Relaxed structures: Pnma Cs2S(100) on P42/nmc HfO2(100)

1 cell of Cs2S(100) on 3 of HfO2(100), with [010] along [001]; the film is strained by +2.7% and −3.8% in the plane and +0.9% along its normal. The learned potential PET-MAD placed the film on the substrate, for up to three pairs of terminations. DFT then relaxed up to 6 Å on each side of the interface, with the rest of the substrate held and the rest of the film rigid, and the same atoms of each slab alone.

The interface (20 Cs, 33 Hf, 66 O and 10 S atoms), relaxed in r2SCAN+rVV10:
129
Lattice="0 5.1523 0 -10.6927 0 0 0 0 53.76" pbc="T T F"
O -8.911 0.911 6.508
O -5.347 0.911 6.508
O -1.782 0.911 6.508
O -8.912 3.343 6.573
O -5.348 3.343 6.573
O -1.783 3.343 6.573
Hf -7.129 2.046 6.848
Hf -3.565 2.046 6.848
Hf -0.001 2.046 6.848
Hf -8.91 4.676 8.113
Hf -5.346 4.676 8.113
Hf -1.782 4.676 8.113
O -10.692 0.693 8.36
O -7.127 0.693 8.36
O -3.563 0.693 8.36
O -7.129 3.313 8.407
O -3.565 3.313 8.407
O -0.001 3.313 8.407
O -8.912 4.135 10.173
O -5.348 4.135 10.173
O -1.784 4.135 10.173
O -8.91 1.568 10.329
O -5.346 1.568 10.329
O -1.782 1.568 10.329
Hf -10.691 2.522 10.339
Hf -7.126 2.522 10.339
Hf -3.562 2.522 10.339
Hf -8.911 0 12.012
Hf -5.346 0 12.012
Hf -1.782 0 12.012
O -7.128 1.038 12.012
O -3.564 1.038 12.012
O 0 1.038 12.012
O -7.128 3.615 12.012
O -3.564 3.615 12.012
O 0 3.615 12.012
O -8.911 1.538 13.794
O -5.346 1.538 13.794
O -1.782 1.538 13.794
Hf -7.128 2.576 13.794
Hf -3.564 2.576 13.794
Hf 0 2.576 13.794
O -8.911 4.114 13.794
O -5.346 4.114 13.794
O -1.782 4.114 13.794
Hf -8.911 0 15.576
Hf -5.346 0 15.576
Hf -1.782 0 15.576
O -7.128 1.038 15.576
O -3.564 1.038 15.576
O 0 1.038 15.576
O -7.128 3.615 15.576
O -3.564 3.615 15.576
O 0 3.615 15.576
O -8.911 1.538 17.359
O -5.346 1.538 17.359
O -1.782 1.538 17.359
Hf -7.128 2.576 17.359
Hf -3.564 2.576 17.359
Hf 0 2.576 17.359
O -8.911 4.114 17.359
O -5.346 4.114 17.359
O -1.782 4.114 17.359
Hf -8.911 0 19.141
Hf -5.346 0 19.141
Hf -1.782 0 19.141
O -7.128 1.038 19.141
O -3.564 1.038 19.141
O 0 1.038 19.141
O -7.128 3.615 19.141
O -3.564 3.615 19.141
O 0 3.615 19.141
O -5.349 1.571 20.806
Hf -7.135 2.512 20.815
Hf -3.557 2.502 20.811
O -8.926 1.564 20.851
O -1.762 1.558 20.862
Hf -10.688 2.558 20.863
O -5.359 4.133 20.947
O -8.946 4.136 20.985
O -1.74 4.13 20.976
O -7.12 0.763 22.708
O -3.582 0.767 22.681
O -7.117 3.383 22.706
O -3.584 3.395 22.683
O -10.686 3.342 22.832
O -10.684 0.732 22.944
Hf -8.932 4.734 23.018
Hf -5.35 4.731 22.96
Hf -1.755 4.746 22.989
Hf -7.095 2.1 24.233
Hf -3.599 2.107 24.201
Hf -10.687 2.115 24.541
O -5.339 3.409 24.537
O -1.867 3.425 24.547
O -8.807 0.962 24.642
O -5.339 0.952 24.585
O -1.889 0.972 24.604
O -8.833 3.417 24.585
Cs -2.379 4.704 26.968
Cs -8.388 4.7 27.124
S -0.082 2.132 27.216
S -5.42 4.71 28.911
Cs -3.483 2.133 29.344
Cs -7.51 2.135 30.079
Cs -0.561 4.725 30.743
Cs -4.873 4.719 32.092
S -8.145 4.721 32.671
S -2.797 2.146 32.771
Cs -10.162 2.142 33.6
Cs -5.883 2.139 34.633
Cs -2.164 4.715 35.089
Cs -8.578 4.707 36.121
S -5.251 4.709 36.948
S -10.596 2.132 37.049
Cs -3.233 2.132 37.874
Cs -7.511 2.139 38.905
Cs -0.538 4.713 39.364
Cs -4.816 4.72 40.396
S -8.145 4.721 41.22
S -2.797 2.146 41.32
Cs -10.189 2.142 42.078
Cs -5.8 2.143 43.259
Cs -2.154 4.717 43.82
Cs -8.728 4.722 44.641
S -10.618 2.146 45.5
S -5.293 4.708 45.802
Cs -2.963 2.132 46.896
Cs -7.242 2.139 47.188

The strained slab of Pnma Cs2S(100) alone (20 Cs and 10 S atoms), relaxed in r2SCAN+rVV10:
30
Lattice="0 5.1523 0 -10.6927 0 0 0 0 33.6" pbc="T T F"
Cs -2.062 4.748 6.695
Cs -8.466 4.752 7.006
S -0.084 2.175 7.993
S -5.384 4.747 8.312
Cs -3.513 2.171 9.17
Cs -7.634 2.178 10.005
Cs -0.591 4.755 10.572
Cs -4.957 4.754 11.71
S -8.264 4.755 12.47
S -2.917 2.18 12.57
Cs -10.281 2.177 13.399
Cs -6.002 2.173 14.432
Cs -2.284 4.749 14.887
Cs -8.698 4.742 15.919
S -5.371 4.743 16.747
S -0.023 2.167 16.848
Cs -3.352 2.167 17.673
Cs -7.631 2.173 18.704
Cs -0.658 4.748 19.163
Cs -4.935 4.755 20.195
S -8.264 4.755 21.019
S -2.917 2.18 21.119
Cs -10.309 2.177 21.877
Cs -5.92 2.177 23.058
Cs -2.274 4.752 23.619
Cs -8.848 4.757 24.44
S -0.045 2.18 25.299
S -5.412 4.743 25.6
Cs -3.082 2.167 26.695
Cs -7.361 2.174 26.987

The interface (20 Cs, 33 Hf, 66 O and 10 S atoms), relaxed in r2SCAN+rVV10:
129
Lattice="0 5.1523 0 -10.6927 0 0 0 0 56" pbc="T T F"
O -8.911 0.911 6.984
O -5.347 0.911 6.984
O -1.782 0.911 6.984
O -8.912 3.343 7.049
O -5.348 3.343 7.049
O -1.783 3.343 7.049
Hf -7.129 2.046 7.324
Hf -3.565 2.046 7.324
Hf -0.001 2.046 7.324
Hf -8.91 4.676 8.588
Hf -5.346 4.676 8.588
Hf -1.782 4.676 8.588
O -10.692 0.693 8.836
O -7.127 0.693 8.836
O -3.563 0.693 8.836
O -7.129 3.313 8.883
O -3.565 3.313 8.883
O -0.001 3.313 8.883
O -8.912 4.135 10.649
O -5.348 4.135 10.649
O -1.784 4.135 10.649
O -8.91 1.568 10.805
O -5.346 1.568 10.805
O -1.782 1.568 10.805
Hf -10.691 2.522 10.815
Hf -7.126 2.522 10.815
Hf -3.562 2.522 10.815
Hf -8.911 0 12.488
Hf -5.346 0 12.488
Hf -1.782 0 12.488
O -7.128 1.038 12.488
O -3.564 1.038 12.488
O 0 1.038 12.488
O -7.128 3.615 12.488
O -3.564 3.615 12.488
O 0 3.615 12.488
O -8.911 1.538 14.27
O -5.346 1.538 14.27
O -1.782 1.538 14.27
Hf -7.128 2.576 14.27
Hf -3.564 2.576 14.27
Hf 0 2.576 14.27
O -8.911 4.114 14.27
O -5.346 4.114 14.27
O -1.782 4.114 14.27
Hf -8.911 0 16.053
Hf -5.346 0 16.053
Hf -1.782 0 16.053
O -7.128 1.038 16.053
O -3.564 1.038 16.053
O 0 1.038 16.053
O -7.128 3.615 16.053
O -3.564 3.615 16.053
O 0 3.615 16.053
O -8.911 1.538 17.835
O -5.346 1.538 17.835
O -1.782 1.538 17.835
Hf -7.128 2.576 17.835
Hf -3.564 2.576 17.835
Hf 0 2.576 17.835
O -8.911 4.114 17.835
O -5.346 4.114 17.835
O -1.782 4.114 17.835
Hf -8.911 0 19.617
Hf -5.346 0 19.617
Hf -1.782 0 19.617
O -7.128 1.038 19.617
O -3.564 1.038 19.617
O 0 1.038 19.617
O -7.128 3.615 19.617
O -3.564 3.615 19.617
O 0 3.615 19.617
O -8.912 1.558 21.303
O -5.345 1.558 21.304
O -1.782 1.556 21.31
Hf -7.129 2.515 21.291
Hf -3.564 2.519 21.294
Hf 0.001 2.519 21.296
O -8.916 4.121 21.454
O -5.341 4.124 21.452
O -1.782 4.122 21.454
O -7.128 0.694 23.247
O -7.121 3.318 23.217
O -3.567 3.31 23.227
O -0.005 3.308 23.234
O -10.691 0.693 23.269
O -3.566 0.688 23.273
Hf -8.912 4.671 23.509
Hf -5.347 4.674 23.503
Hf -1.779 4.674 23.503
Hf -10.687 2.036 24.793
Hf -7.138 2.038 24.76
Hf -3.555 2.043 24.788
O -8.902 3.329 25.039
O -8.903 0.898 25.102
O -5.354 0.9 25.115
O -1.78 0.896 25.108
O -5.346 3.343 25.057
O -1.793 3.343 25.052
Cs -3.621 4.622 27.504
Cs -6.845 2.031 28.41
S -3.146 2.045 29.361
S -8.144 4.61 29.862
Cs -0.771 4.616 30.214
Cs -5.169 4.611 31.461
Cs -8.922 2.035 32.071
Cs -2.474 2.036 32.851
S -5.79 2.036 33.753
S -0.443 4.613 33.853
Cs -7.807 4.61 34.681
Cs -3.529 4.606 35.714
Cs -10.503 2.03 36.17
Cs -6.224 2.022 37.202
S -2.897 2.024 38.029
S -8.242 4.6 38.131
Cs -0.878 4.6 38.955
Cs -5.157 4.606 39.987
Cs -8.877 2.029 40.446
Cs -2.461 2.035 41.477
S -5.79 2.036 42.302
S -0.443 4.613 42.402
Cs -7.84 4.609 43.321
Cs -3.522 4.612 44.144
Cs -10.498 2.034 44.751
Cs -6.091 2.032 45.931
S -2.776 2.041 46.361
S -8.477 4.612 46.818
Cs -1.514 4.617 47.895
Cs -8.84 2.041 48.79

The strained slab of Pnma Cs2S(100) alone (20 Cs and 10 S atoms), relaxed in r2SCAN+rVV10:
30
Lattice="0 5.1523 0 -10.6927 0 0 0 0 34.56" pbc="T T F"
Cs -3.531 4.607 6.666
Cs -6.823 2.03 7.544
S -3.176 2.03 8.565
S -8.163 4.606 8.962
Cs -0.771 4.604 9.486
Cs -5.193 4.604 10.64
Cs -8.875 2.029 11.224
Cs -2.5 2.028 12.061
S -5.806 2.029 12.955
S -0.459 4.606 13.055
Cs -7.823 4.602 13.884
Cs -3.544 4.599 14.916
Cs -10.518 2.022 15.372
Cs -6.24 2.015 16.404
S -2.913 2.017 17.231
S -8.257 4.593 17.333
Cs -0.894 4.593 18.157
Cs -5.173 4.599 19.189
Cs -8.892 2.021 19.648
Cs -2.477 2.028 20.68
S -5.806 2.029 21.504
S -0.459 4.606 21.604
Cs -7.855 4.601 22.523
Cs -3.538 4.605 23.346
Cs -10.514 2.027 23.953
Cs -6.106 2.025 25.133
S -2.792 2.034 25.563
S -8.493 4.604 26.02
Cs -1.53 4.61 27.097
Cs -8.856 2.034 27.992
